Relaxed structures: P-62m Pd2Si(11-21) on Fddd TiSi2(001)

3 cells of Pd2Si(11-21) on 8 of TiSi2(001), with [11-2-6] along [110]; the film is strained by +0.0% and −1.7% in the plane and +1.3% along its normal. The learned potential PET-MAD placed the film on the substrate, for up to three pairs of terminations. DFT then relaxed up to 6 Å on each side of the interface, with the rest of the substrate held and the rest of the film rigid, and the same atoms of each slab alone.

The interface (90 Pd, 141 Si and 48 Ti atoms), relaxed in r2SCAN+rVV10:
279
Lattice="-9.513 0 0 -4.6732 -16.5247 0 0 0 38.4" pbc="T T F"
Si -11.805 -15.037 7.699
Si -7.048 -15.037 7.699
Si -9.454 -13.883 7.701
Si -4.697 -13.883 7.701
Ti -11.833 -12.395 7.677
Ti -7.076 -12.395 7.677
Si -9.447 -10.906 7.699
Si -4.691 -10.906 7.699
Si -11.853 -9.752 7.701
Si -7.096 -9.752 7.701
Ti -9.475 -8.264 7.677
Ti -4.719 -8.264 7.677
Si -7.09 -6.775 7.699
Si -2.333 -6.775 7.699
Si -9.495 -5.621 7.701
Si -4.739 -5.621 7.701
Ti -7.118 -4.132 7.677
Ti -2.361 -4.132 7.677
Si -9.489 -2.644 7.699
Si -4.732 -2.644 7.699
Si -7.138 -1.49 7.701
Si -2.381 -1.49 7.701
Ti -4.761 -0.001 7.677
Ti -0.004 -0.001 7.677
Si -9.409 -15.149 9.808
Si -4.652 -15.149 9.808
Si -11.852 -13.773 9.807
Si -7.095 -13.773 9.807
Ti -9.451 -12.394 9.78
Ti -4.695 -12.394 9.78
Si -11.808 -11.018 9.808
Si -7.051 -11.018 9.808
Si -9.494 -9.642 9.807
Si -4.738 -9.642 9.807
Ti -7.094 -8.263 9.78
Ti -2.338 -8.263 9.78
Si -9.45 -6.886 9.808
Si -4.694 -6.886 9.808
Si -7.137 -5.511 9.807
Si -2.381 -5.511 9.807
Ti -9.493 -4.132 9.78
Ti -4.737 -4.132 9.78
Si -7.093 -2.755 9.808
Si -2.337 -2.755 9.808
Si -9.536 -1.379 9.807
Si -4.78 -1.379 9.807
Ti -7.136 0 9.78
Ti -2.379 0 9.78
Si -13.028 -15.864 11.913
Si -8.272 -15.864 11.913
Ti -10.63 -14.459 11.915
Ti -5.874 -14.459 11.915
Si -12.991 -13.055 11.913
Si -8.235 -13.055 11.913
Si -10.671 -11.733 11.913
Si -5.914 -11.733 11.913
Ti -8.273 -10.328 11.915
Ti -3.516 -10.328 11.915
Si -10.634 -8.924 11.913
Si -5.878 -8.924 11.913
Si -8.313 -7.602 11.913
Si -3.557 -7.602 11.913
Ti -10.672 -6.197 11.915
Ti -5.915 -6.197 11.915
Si -8.277 -4.793 11.913
Si -3.52 -4.793 11.913
Si -5.956 -3.47 11.913
Si -1.199 -3.47 11.913
Ti -8.314 -2.066 11.915
Ti -3.558 -2.066 11.915
Si -5.919 -0.661 11.913
Si -1.163 -0.661 11.913
Si -10.65 -15.859 14.019
Si -5.9 -15.867 14.04
Ti -12.997 -14.46 14.014
Ti -8.239 -14.467 13.996
Si -10.6 -13.055 14.031
Si -5.84 -13.057 14.016
Si -8.285 -11.735 14.018
Si -3.519 -11.733 14.04
Ti -10.648 -10.325 14.01
Ti -5.887 -10.329 14.015
Si -8.245 -8.923 14.042
Si -3.492 -8.91 14.042
Si -10.698 -7.603 14.05
Si -5.937 -7.608 14.043
Ti -8.296 -6.197 14.034
Ti -3.533 -6.197 14.043
Si -10.656 -4.782 14.043
Si -5.889 -4.796 14.043
Si -8.335 -3.479 14.042
Si -3.572 -3.473 14.034
Ti -5.94 -2.064 14.012
Ti -1.173 -2.068 14.041
Si -8.302 -0.655 14.032
Si -3.514 -0.672 14.028
Si -9.458 -13.828 16.105
Si -4.714 -13.797 16.115
Ti -7.062 -12.415 16.134
Si -9.418 -11.001 16.102
Si -4.674 -10.993 16.142
Si -11.871 -9.662 16.14
Si -4.718 -2.738 16.12
Si -7.155 -1.376 16.142
Ti -4.758 -0.003 16.123
Si -11.792 -15.131 16.156
Si -7.037 -15.106 16.154
Ti -11.807 -12.412 16.202
Si -7.093 -9.692 16.167
Ti -9.466 -8.274 16.189
Ti -4.719 -8.281 16.223
Si -7.088 -6.88 16.17
Si -2.311 -6.853 16.215
Si -9.522 -5.489 16.176
Si -4.768 -5.55 16.174
Ti -7.11 -4.13 16.205
Ti -2.379 -4.135 16.206
Si -9.481 -2.754 16.187
Si -2.416 -1.419 16.197
Ti -0.004 -0.007 16.181
Si -9.405 -15.107 18.22
Si -4.853 -15.047 18.245
Ti -9.458 -12.404 18.193
Ti -4.661 -12.41 18.212
Si -7.194 -11.05 18.243
Si -9.507 -6.802 18.223
Si -7.168 -2.654 18.242
Si -4.552 -1.39 18.188
Ti -11.816 -16.5 18.266
Ti -7.032 -16.459 18.345
Si -11.805 -10.938 18.269
Si -9.309 -9.765 18.293
Si -4.678 -9.786 18.316
Ti -11.765 -8.312 18.309
Ti -7.108 -8.286 18.336
Si -4.782 -6.907 18.342
Si -7.044 -5.582 18.296
Ti -4.832 -4.087 18.257
Si -9.621 -1.414 18.278
Si -11.674 -13.873 18.393
Si -7.055 -13.771 18.371
Si -2.278 -5.533 18.389
Ti -9.508 -4.089 18.405
Si -2.553 -2.798 18.407
Si -5.713 -1.861 20.193
Pd -13.201 -14.437 20.317
Si -10.048 -10.95 20.315
Pd -6.092 -10.482 20.288
Pd -8.323 -6.005 20.309
Si -5.41 -5.479 20.344
Pd -8.222 -1.614 20.285
Si -5.151 -16.404 20.369
Si -10.41 -7.278 20.368
Pd -3.455 -6.951 20.395
Pd -1.447 -2.123 20.411
Si -5.557 -12.859 20.469
Pd -8.025 -12.552 20.531
Pd -3.397 -11.378 20.469
Pd -3.748 -0.449 20.587
Pd -10.778 -13.181 20.682
Pd -8.595 -8.974 20.746
Pd -1.558 -4.975 20.723
Pd -10.989 -16.083 20.764
Pd -6.092 -7.702 20.78
Pd -3.936 -3.522 20.851
Pd -6.734 -3.76 21.189
Si -9.049 -14.711 21.346
Pd -11.377 -9.191 21.266
Si -4.295 -9.183 21.308
Si -9.186 -3.709 21.284
Pd -6.585 -14.796 21.366
Si -7.791 -10.934 22.434
Si -12.381 -12.836 22.513
Si -2.983 -1.832 22.526
Si -12.421 -16.523 22.581
Si -7.671 -7.343 22.567
Si -3.006 -5.457 22.62
Pd -5.763 -12.349 22.822
Pd -10.377 -11.338 22.837
Pd -10.472 -6.914 22.823
Pd -5.66 -5.834 22.84
Pd -5.673 -1.497 22.776
Pd -0.947 -0.448 22.807
Pd -6.042 -9.317 23.145
Pd -8.381 -5.116 23.125
Pd -8.364 -2.229 23.108
Pd -8.332 -16.13 23.222
Pd -10.783 -14.657 23.202
Pd -8.358 -13.225 23.199
Pd -3.563 -10.63 23.169
Pd -3.646 -7.72 23.162
Pd -1.289 -3.592 23.194
Pd -13.589 -14.647 23.478
Pd -8.812 -9.127 23.624
Si -11.245 -9.139 23.744
Si -6.496 -3.657 23.709
Pd -4.055 -3.639 23.68
Si -6.481 -14.67 23.774
Si -9.836 -16.507 25.013
Si -9.849 -12.826 25
Si -5.085 -10.986 24.999
Si -5.134 -7.327 24.99
Si -9.881 -5.474 24.978
Si -9.879 -1.83 24.981
Pd -12.485 -12.546 25.106
Pd -7.718 -11.299 25.119
Pd -7.76 -6.983 25.135
Pd -2.999 -1.494 25.146
Pd -7.81 -0.284 25.096
Pd -3.016 -5.829 25.159
Pd -5.681 -16.111 25.548
Pd -5.7 -13.216 25.547
Pd -10.465 -10.603 25.548
Pd -10.485 -7.707 25.547
Pd -5.736 -5.094 25.548
Pd -5.756 -2.199 25.547
Pd -8.126 -14.672 25.611
Pd -3.398 -9.164 25.611
Pd -8.182 -3.656 25.611
Si -13.336 -14.66 26.096
Pd -10.884 -14.668 26.075
Si -8.607 -9.152 26.096
Pd -6.155 -9.16 26.075
Pd -1.426 -3.651 26.075
Si -3.879 -3.644 26.096
Si -7.297 -16.49 27.278
Si -7.314 -12.823 27.277
Si -12.081 -10.981 27.278
Si -2.585 -7.315 27.277
Si -7.352 -5.473 27.278
Si -7.369 -1.807 27.277
Pd -9.969 -12.45 27.597
Pd -5.221 -11.369 27.605
Pd -5.24 -6.941 27.597
Pd -10.006 -5.861 27.605
Pd -0.512 -1.433 27.597
Pd -5.277 -0.353 27.605
Pd -12.657 -16.11 27.898
Pd -12.668 -13.206 27.895
Pd -7.928 -10.602 27.898
Pd -7.939 -7.697 27.895
Pd -3.2 -5.094 27.898
Pd -3.211 -2.189 27.895
Pd -5.584 -14.662 27.997
Pd -10.368 -9.154 27.997
Pd -5.639 -3.646 27.997
Pd -8.372 -14.658 28.361
Pd -3.643 -9.15 28.361
Pd -8.428 -3.641 28.361
Si -10.785 -14.658 28.579
Si -6.057 -9.149 28.579
Si -1.328 -3.641 28.579
Si -14.05 -16.499 29.844
Si -4.546 -12.801 29.836
Pd -7.182 -12.513 29.781
Pd -11.943 -11.283 29.781
Si -9.321 -10.99 29.844
Si -9.331 -7.293 29.836
Pd -2.453 -7.004 29.781
Pd -7.215 -5.775 29.781
Si -4.592 -5.482 29.844
Si -4.602 -1.785 29.836
Pd -7.237 -1.496 29.781
Pd -2.486 -0.267 29.781
Pd -12.454 -14.653 30.297
Pd -7.725 -9.145 30.297
Pd -2.996 -3.637 30.297
Pd -9.894 -16.084 30.362
Pd -9.907 -13.223 30.359
Pd -5.165 -10.576 30.362
Pd -5.178 -7.715 30.359
Pd -9.949 -5.067 30.362
Pd -9.962 -2.206 30.359
Si -8.016 -14.65 30.772
Pd -5.678 -14.647 30.811
Pd -10.462 -9.139 30.811
Si -3.287 -9.142 30.772
Si -8.071 -3.634 30.772
Pd -5.733 -3.631 30.811

The strained slab of P-62m Pd2Si(11-21) alone (90 Pd and 45 Si atoms), relaxed in r2SCAN+rVV10:
135
Lattice="-9.513 0 0 -4.6732 -16.5247 0 0 0 24" pbc="T T F"
Si -5.102 -12.791 6.846
Pd -7.879 -12.437 6.831
Pd -12.645 -11.444 6.831
Si -9.849 -11.068 6.85
Si -9.885 -7.283 6.846
Pd -3.151 -6.928 6.832
Pd -7.916 -5.935 6.831
Si -5.121 -5.56 6.85
Si -5.156 -1.775 6.846
Pd -7.935 -1.42 6.831
Pd -3.187 -0.426 6.83
Si -0.392 -0.051 6.85
Pd -13.047 -14.675 7.094
Pd -8.319 -9.166 7.094
Pd -3.59 -3.659 7.094
Pd -10.574 -16.102 7.171
Pd -10.58 -13.267 7.186
Pd -5.846 -10.594 7.171
Pd -5.852 -7.759 7.186
Pd -10.629 -5.085 7.172
Pd -1.124 -2.251 7.184
Si -8.712 -14.689 7.353
Si -3.984 -9.181 7.353
Si -8.768 -3.672 7.353
Pd -6.302 -14.689 7.616
Pd -11.087 -9.18 7.615
Pd -6.358 -3.672 7.615
Si -12.424 -16.472 8.777
Si -12.416 -12.894 8.787
Si -7.696 -10.964 8.777
Si -7.688 -7.385 8.787
Si -2.966 -5.456 8.778
Si -2.96 -1.877 8.786
Pd -5.723 -12.42 9.268
Pd -10.467 -11.425 9.271
Pd -10.506 -6.913 9.268
Pd -5.74 -5.918 9.271
Pd -5.777 -1.404 9.268
Pd -1.01 -0.41 9.271
Pd -8.346 -16.11 9.444
Pd -3.617 -10.602 9.444
Pd -8.402 -5.094 9.444
Pd -8.375 -13.257 9.454
Pd -3.646 -7.749 9.454
Pd -8.429 -2.24 9.454
Pd -10.799 -14.713 9.635
Pd -6.07 -9.205 9.636
Pd -1.341 -3.693 9.635
Pd -13.582 -14.674 9.921
Pd -8.853 -9.166 9.922
Pd -4.125 -3.658 9.921
Si -6.498 -14.677 10.085
Si -11.281 -9.168 10.084
Si -6.553 -3.66 10.085
Si -9.817 -16.512 11.316
Si -9.829 -12.851 11.328
Si -5.088 -11.003 11.316
Si -5.1 -7.343 11.328
Si -9.873 -5.495 11.316
Si -9.884 -1.834 11.328
Pd -12.468 -12.535 11.422
Pd -7.722 -11.317 11.425
Pd -7.74 -7.026 11.422
Pd -2.993 -5.808 11.425
Pd -3.011 -1.518 11.422
Pd -7.777 -0.3 11.425
Pd -5.676 -16.127 11.895
Pd -5.695 -13.231 11.893
Pd -10.46 -10.618 11.895
Pd -10.479 -7.723 11.893
Pd -5.731 -5.11 11.895
Pd -5.751 -2.215 11.893
Pd -8.121 -14.688 11.957
Pd -3.393 -9.18 11.957
Pd -8.177 -3.671 11.957
Si -13.331 -14.676 12.443
Pd -10.879 -14.684 12.421
Si -8.602 -9.168 12.443
Pd -6.15 -9.175 12.421
Si -3.874 -3.66 12.443
Pd -1.421 -3.667 12.421
Si -7.292 -16.505 13.624
Si -7.309 -12.839 13.624
Si -12.076 -10.997 13.624
Si -2.58 -7.331 13.624
Si -7.347 -5.489 13.624
Si -7.364 -1.822 13.624
Pd -9.964 -12.466 13.944
Pd -5.235 -6.957 13.944
Pd -0.507 -1.449 13.944
Pd -5.216 -11.385 13.952
Pd -10.001 -5.877 13.952
Pd -5.272 -0.368 13.952
Pd -12.652 -16.126 14.244
Pd -12.663 -13.221 14.242
Pd -7.923 -10.618 14.244
Pd -7.934 -7.713 14.242
Pd -3.195 -5.109 14.244
Pd -3.206 -2.205 14.242
Pd -5.579 -14.678 14.343
Pd -10.363 -9.17 14.343
Pd -5.634 -3.662 14.343
Pd -8.367 -14.674 14.707
Pd -3.638 -9.165 14.707
Pd -8.422 -3.657 14.707
Si -10.78 -14.674 14.926
Si -6.051 -9.165 14.926
Si -1.323 -3.657 14.926
Pd -7.176 -12.528 16.128
Pd -11.938 -11.299 16.127
Pd -2.448 -7.02 16.128
Pd -7.21 -5.791 16.127
Pd -7.232 -1.512 16.128
Pd -2.481 -0.282 16.127
Si -14.045 -16.514 16.19
Si -4.541 -12.817 16.182
Si -9.316 -11.006 16.19
Si -9.326 -7.309 16.182
Si -4.587 -5.498 16.19
Si -4.597 -1.8 16.182
Pd -12.449 -14.669 16.643
Pd -7.72 -9.161 16.643
Pd -2.991 -3.653 16.643
Pd -9.888 -16.1 16.708
Pd -9.902 -13.239 16.705
Pd -5.16 -10.592 16.708
Pd -5.173 -7.73 16.705
Pd -9.944 -5.083 16.708
Pd -9.957 -2.222 16.705
Si -8.011 -14.666 17.118
Si -3.282 -9.158 17.118
Si -8.066 -3.65 17.118
Pd -5.673 -14.663 17.158
Pd -10.457 -9.155 17.158
Pd -5.728 -3.646 17.158
